Relaxed structures: GaS on SnS2

In the stack, the two sheets are strained by up to about 3% to share a cell.

The stack (Ga14S28Sn7), relaxed in r2SCAN+rVV10:
49
Lattice="9.5656 0 0 4.7828 8.284 0 0 0 25.0055" pbc="T T F"
S 5.463 0.788 6.983
S 8.883 1.974 6.983
S 2.734 3.158 6.984
S 6.151 4.338 6.984
S 9.567 5.524 6.985
S 12.981 6.706 6.984
S 6.834 7.887 6.983
Sn 0 -0.001 8.461
Sn 3.418 1.183 8.466
Sn 6.832 2.368 8.465
Sn 10.25 3.552 8.465
Sn 4.099 4.733 8.468
Sn 7.516 5.917 8.467
Sn 10.931 7.101 8.466
S 7.513 0.402 9.942
S 1.371 1.572 9.941
S 8.204 3.945 9.949
S 5.461 6.308 9.947
S 4.784 2.762 9.951
S 11.618 5.129 9.952
S 8.88 7.495 9.954
S 4.408 0.96 13.419
S 10.553 2.147 13.434
S 7.142 3.323 13.425
S 3.728 4.509 13.417
S 9.876 5.694 13.42
S 6.464 6.879 13.428
S 12.609 8.053 13.435
Ga 0.307 0.17 14.487
Ga 6.457 1.353 14.486
Ga 3.041 2.539 14.486
Ga 9.193 3.727 14.488
Ga 5.777 4.9 14.483
Ga 11.927 6.079 14.487
Ga 8.512 7.275 14.484
Ga 0.308 0.17 16.931
Ga 6.458 1.354 16.932
Ga 3.04 2.538 16.932
Ga 9.195 3.724 16.932
Ga 5.777 4.902 16.93
Ga 11.926 6.082 16.931
Ga 8.511 7.273 16.93
S 4.409 0.959 17.992
S 10.557 2.142 17.99
S 7.144 3.326 17.99
S 3.727 4.509 17.993
S 9.876 5.694 17.991
S 6.459 6.876 17.988
S 12.607 8.058 17.988
